Relaxed surfaces of NaAlSi2C3 (P42/mmc)

Miller indices refer to the conventional cell with roughly a = 5.5 Å, c = 5.5 Å. A slab's termination, or an adsorbate's site, needn't be the most stable one. Unless it was free, the lattice is the bulk crystal's, which may come from another functional.

A (101) slab (12 Al, 36 C, 12 Na and 24 Si atoms), relaxed in r2SCAN:
84
Lattice="7.7503 0 0 0 11.0052 0 0 0 26.445" pbc="T T F"
Na 1.899 1.525 6.618
Na 1.896 7.025 6.617
C 2.832 0.019 8.329
C 2.832 5.521 8.329
C 0.775 2.715 8.554
Al 4.703 5.496 8.611
C 0.775 8.218 8.554
Al 4.703 10.998 8.611
Si 6.755 2.731 8.807
Si 6.756 8.233 8.806
Si 1.858 4.151 9.233
Si 1.858 9.653 9.232
Si 1.86 1.324 9.338
Si 1.86 6.827 9.338
C 5.719 4.065 9.442
C 5.719 9.568 9.442
C 5.72 1.408 9.464
C 5.72 6.911 9.464
C 2.819 2.748 10.29
Si 4.711 2.739 10.312
C 1.018 5.462 10.271
Al 6.79 5.486 10.325
Si 4.711 8.242 10.312
C 2.819 8.251 10.29
C 1.018 10.964 10.271
Al 6.79 10.988 10.325
Na 0.026 2.761 11.444
Na 3.744 5.477 11.386
Na 0.026 8.264 11.443
Na 3.744 10.979 11.386
Al 0.925 5.49 12.243
Al 0.926 10.992 12.243
Si 2.785 2.745 12.257
C 4.749 2.745 12.268
C 6.695 5.496 12.321
Si 2.785 8.248 12.257
C 4.749 8.248 12.267
C 6.695 10.999 12.321
Si 5.734 1.331 13.223
C 1.858 1.434 13.223
C 1.858 4.05 13.223
Si 5.733 4.159 13.223
Si 5.734 6.834 13.222
C 1.859 6.937 13.222
C 1.859 9.553 13.222
Si 5.734 9.662 13.222
C 4.772 5.497 14.124
C 4.772 10.999 14.124
Si 0.932 2.745 14.188
C 6.718 2.745 14.178
Al 2.791 5.49 14.202
Si 0.932 8.248 14.188
C 6.718 8.248 14.177
Al 2.792 10.993 14.202
Na 3.691 2.761 15.002
Na 3.691 8.263 15.001
Na 7.723 5.476 15.059
Na 7.723 10.979 15.059
Si 6.756 2.739 16.133
Al 4.677 5.486 16.12
Si 6.757 8.242 16.133
Al 4.677 10.988 16.12
C 0.898 2.748 16.155
C 2.699 5.462 16.174
C 0.898 8.251 16.155
C 2.699 10.965 16.174
C 5.747 1.408 16.981
C 5.748 4.065 17.003
C 5.747 6.911 16.981
C 5.748 9.568 17.003
Si 1.857 1.324 17.107
Si 1.857 6.827 17.107
Si 1.859 4.151 17.213
Si 1.859 9.653 17.212
Si 4.712 2.731 17.639
Si 4.712 8.233 17.638
Al 6.764 5.496 17.834
Al 6.765 10.999 17.834
C 2.942 2.715 17.891
C 2.942 8.218 17.891
C 0.885 0.018 18.116
C 0.885 5.521 18.116
Na 1.821 1.523 19.828
Na 1.818 7.028 19.827

A (101) slab (6 Al, 18 C, 6 Na and 12 Si atoms), relaxed in r2SCAN with the first 14 atoms held:
42
Lattice="5.5026 0 0 0 7.7503 0 0 0 25.4762" pbc="T T F"
C 2.751 0.929 11.285
C 0 2.821 11.331
Al 0 4.804 11.285
Si 2.751 6.717 11.31
Si 1.34 1.89 12.254
Si 4.162 1.89 12.254
C 1.44 5.765 12.254
C 4.062 5.765 12.254
C 0 0.959 13.177
C 2.751 2.851 13.222
Si 2.751 4.814 13.198
Al 0 6.726 13.222
Na 0 3.812 14.191
Na 2.751 7.687 14.191
C 0 6.71 7.514
Al 0 0.842 7.622
C 2.751 4.618 7.683
Si 2.751 2.871 7.82
Si 1.369 5.71 8.298
Si 4.134 5.71 8.298
C 1.422 1.838 8.472
C 4.081 1.838 8.472
Si 2.751 0.836 9.314
Al 0 2.915 9.313
C 0 4.906 9.332
C 2.751 6.705 9.357
Na 0 7.575 10.283
Na 2.751 3.982 10.372
Al 0 0.866 15.154
Si 2.751 2.891 15.154
C 2.751 4.78 15.228
C 0 6.638 15.245
C 1.428 1.907 16.064
C 4.075 1.907 16.064
Si 1.343 5.757 16.181
Si 4.16 5.757 16.181
Si 2.751 0.886 16.764
C 2.751 6.848 16.929
Al 0 2.876 16.981
C 0 4.783 17.161
Na 2.751 4.081 18.192
Na 0 7.159 18.37

A (111) slab (16 Al, 48 C, 16 Na and 32 Si atoms), relaxed in r2SCAN:
112
Lattice="7.7503 0 0 0.0633 13.4602 0 0 0 27.4929" pbc="T T F"
Na 6.02 12.369 7.531
Na 5.639 7.793 7.838
Na 1.823 1.219 7.884
C 7.753 3.097 8.186
C 4.951 5.229 8.249
C 3.891 9.854 8.156
C 1.017 11.972 8.21
Al 6.805 4.789 8.32
Al 2.879 11.517 8.318
C 4.697 1.901 8.412
C 0.858 8.645 8.447
Si 6.521 1.913 8.533
Si 4.137 3.638 8.526
Si 2.674 8.625 8.509
Si 0.275 10.336 8.566
Al 1.05 3.872 9.719
Si 4.657 0.6 9.834
C 6.643 0.594 9.849
C 3.02 4.112 9.849
C 7.77 5.617 9.805
Si 3.906 5.764 9.755
Si 0.835 7.298 9.824
C 2.825 7.344 9.849
Al 4.892 10.579 9.752
C 6.87 10.867 9.836
C 3.903 12.365 9.755
Si 7.808 12.497 9.795
Na 5.811 3.469 10.905
Na 1.951 10.109 10.94
Si 6.76 6.197 11.33
Si 2.91 12.921 11.324
C 3.798 1.033 11.401
Si 7.728 1.229 11.407
C 0.931 2.824 11.423
Al 2.9 2.809 11.371
C 4.824 6.242 11.396
C 7.709 7.778 11.385
Si 3.88 7.939 11.41
C 4.824 9.548 11.434
Al 6.789 9.533 11.369
C 0.98 12.973 11.397
Na 1.921 5.597 12.039
Na 5.819 12.352 12.058
C 6.781 1.776 12.911
C 6.739 5.06 12.943
C 2.928 8.504 12.917
C 2.898 11.785 12.933
Al 4.801 1.688 12.981
C 3.878 3.441 12.984
Si 7.743 3.382 12.957
Si 4.776 5.082 12.994
Al 0.944 8.407 12.982
Si 3.893 10.102 12.967
C 7.775 10.175 12.976
Si 0.934 11.808 12.998
Na 1.898 1.172 13.743
Na 5.789 7.863 13.75
Al 6.743 0.628 14.51
Si 2.911 3.953 14.499
C 3.809 5.594 14.509
Si 7.694 5.653 14.536
Al 2.886 7.346 14.512
Si 6.816 10.687 14.495
C 7.726 12.32 14.517
Si 3.857 12.392 14.526
C 4.759 0.531 14.575
C 0.948 3.974 14.55
C 0.906 7.259 14.582
C 4.853 10.709 14.56
Na 1.931 10.143 15.435
Na 5.766 3.438 15.454
Si 3.807 1.095 16.083
C 7.728 1.257 16.108
C 2.863 2.793 16.097
Al 4.787 6.226 16.122
C 6.756 6.211 16.07
Si 7.709 7.806 16.086
C 3.889 8.002 16.092
C 6.77 9.522 16.096
C 2.926 12.947 16.059
Al 0.961 12.962 16.124
Si 0.927 2.838 16.163
Si 4.84 9.574 16.168
Na 1.876 5.565 16.588
Na 5.799 12.386 16.553
C 4.862 1.691 17.644
C 4.667 4.923 17.644
C 1.044 8.44 17.644
Si 6.852 1.737 17.669
Si 3.781 3.27 17.738
C 7.668 3.418 17.688
Si 3.03 8.435 17.659
Si 7.693 9.998 17.698
C 3.848 10.13 17.738
C 0.88 11.627 17.656
Al 2.858 11.916 17.741
Al 6.637 5.162 17.774
Si 7.475 12.159 18.927
Si 5.013 0.41 18.984
C 6.829 0.389 19.046
Si 3.55 5.397 18.967
Si 1.166 7.122 18.96
C 2.99 7.133 19.08
C 2.736 3.806 19.244
Al 0.882 4.246 19.173
Al 4.871 10.978 19.175
C 7.684 5.937 19.307
C 6.734 10.522 19.283
C 3.86 12.641 19.337
Na 5.864 7.816 19.609
Na 2.048 1.242 19.655
Na 1.73 10.126 19.962

A (110) slab (12 Al, 36 C, 12 Na and 24 Si atoms), relaxed in r2SCAN:
84
Lattice="7.7818 0 0 0 10.9157 0 0 0 26.4927" pbc="T T F"
Na 3.891 1.365 6.57
Na 3.891 6.822 6.57
C 2.698 0.042 8.329
C 5.084 2.687 8.328
C 2.698 5.5 8.328
C 5.084 8.144 8.329
Si 1.016 0.009 8.757
Si 6.766 2.72 8.757
Si 1.016 5.467 8.757
Si 6.766 8.177 8.757
Al 3.891 4.093 9.144
Al 3.891 9.551 9.143
Al 3.891 1.364 9.3
Al 3.891 6.822 9.3
C 0 1.364 9.539
C 0 4.093 9.521
C 0 6.822 9.539
C 0 9.551 9.522
Si 1.081 2.731 10.421
C 2.937 2.759 10.356
C 4.845 5.428 10.356
Si 6.701 5.456 10.421
Si 1.081 8.189 10.421
C 2.937 8.217 10.356
C 4.845 10.885 10.356
Si 6.7 10.914 10.421
Na 5.694 2.752 11.419
Na 2.088 5.435 11.419
Na 5.694 8.21 11.419
Na 2.088 10.893 11.419
Si 2.933 2.734 12.24
Si 4.849 5.453 12.24
Si 2.933 8.192 12.24
Si 4.849 10.911 12.24
C 6.706 0.001 12.277
C 1.076 2.728 12.277
C 6.706 5.458 12.277
C 1.076 8.186 12.277
Al 0 1.364 13.246
C 3.891 1.364 13.246
Al 0 4.093 13.247
C 3.891 4.093 13.246
Al 0 6.822 13.246
C 3.891 6.822 13.246
Al 0 9.551 13.246
C 3.891 9.551 13.246
C 1.076 0.001 14.216
C 6.706 2.728 14.216
C 1.076 5.459 14.216
C 6.706 8.186 14.216
Si 4.849 2.734 14.253
Si 2.933 5.453 14.253
Si 4.849 8.192 14.253
Si 2.933 10.911 14.253
Na 2.088 2.752 15.074
Na 5.694 5.435 15.074
Na 2.088 8.21 15.074
Na 5.694 10.892 15.074
Si 6.7 2.731 16.072
C 4.845 2.759 16.137
C 2.937 5.427 16.137
Si 1.081 5.456 16.072
C 4.845 8.217 16.137
Si 6.701 8.189 16.072
Si 1.081 10.914 16.072
C 2.937 10.885 16.137
C 0 1.364 16.953
C 0 4.093 16.971
C 0 6.822 16.953
C 0 9.551 16.972
Al 3.891 1.365 17.193
Al 3.891 6.822 17.193
Al 3.891 4.093 17.349
Al 3.891 9.551 17.349
Si 6.766 0.009 17.736
Si 1.016 2.72 17.736
Si 6.766 5.467 17.736
Si 1.016 8.178 17.736
C 5.084 0.042 18.164
C 2.698 2.687 18.164
C 5.084 5.5 18.164
C 2.698 8.145 18.164
Na 3.891 1.364 19.922
Na 3.891 6.823 19.922

A (112) slab (10 Al, 30 C, 10 Na and 20 Si atoms), relaxed in r2SCAN:
70
Lattice="7.7818 0 0 0 9.505 0 0 0 24.8451" pbc="T T F"
Na 1.896 2.018 7.399
C 6.991 2.303 7.441
Na 1.995 6.771 7.399
C 4.681 7.055 7.441
Si 5.202 2.405 7.733
Si 6.47 7.158 7.733
C 4.039 3.736 8.085
C 7.634 8.489 8.085
Al 7.577 3.936 8.154
Al 4.095 8.689 8.154
Si 6.916 0.685 8.444
Si 4.757 5.438 8.444
C 5.027 0.804 8.561
C 6.646 5.556 8.561
Si 2.909 3.834 9.628
C 1.03 3.897 9.636
Si 0.982 8.586 9.628
C 2.861 8.65 9.636
C 0.051 0.717 10.175
Al 3.861 0.775 10.208
Al 0.03 5.528 10.208
C 3.84 5.47 10.175
Na 5.81 3.094 10.429
Na 5.863 7.847 10.429
Si 0.991 2.318 10.709
Si 2.9 7.071 10.709
C 2.837 2.356 10.757
C 1.053 7.109 10.757
C 4.913 0.693 11.897
Si 6.796 0.683 11.854
Si 4.877 5.436 11.854
C 6.76 5.445 11.897
Al 3.861 2.299 12.423
C 7.756 2.299 12.423
Na 1.945 4.675 12.423
Al 0.03 7.051 12.423
C 3.917 7.051 12.423
Na 1.945 9.428 12.423
C 4.913 3.905 12.948
C 6.76 8.658 12.948
Si 6.796 3.914 12.991
Si 4.877 8.667 12.991
C 2.837 2.242 14.088
Si 0.991 2.28 14.136
C 1.053 6.994 14.088
Si 2.9 7.032 14.136
Na 5.81 1.504 14.416
Na 5.863 6.256 14.416
Al 3.861 3.822 14.637
Al 0.03 8.575 14.637
C 0.051 3.88 14.67
C 3.84 8.633 14.67
C 1.03 0.701 15.209
Si 2.909 0.764 15.217
Si 0.982 5.517 15.217
C 2.861 5.453 15.209
C 5.027 3.794 16.284
C 6.646 8.547 16.284
Si 6.916 3.912 16.401
Si 4.757 8.665 16.401
Al 7.577 0.662 16.691
Al 4.095 5.414 16.691
C 4.039 0.861 16.76
C 7.634 5.614 16.76
Si 5.202 2.193 17.112
Si 6.47 6.945 17.112
C 6.991 2.295 17.405
Na 1.896 2.58 17.446
C 4.681 7.047 17.405
Na 1.995 7.332 17.446
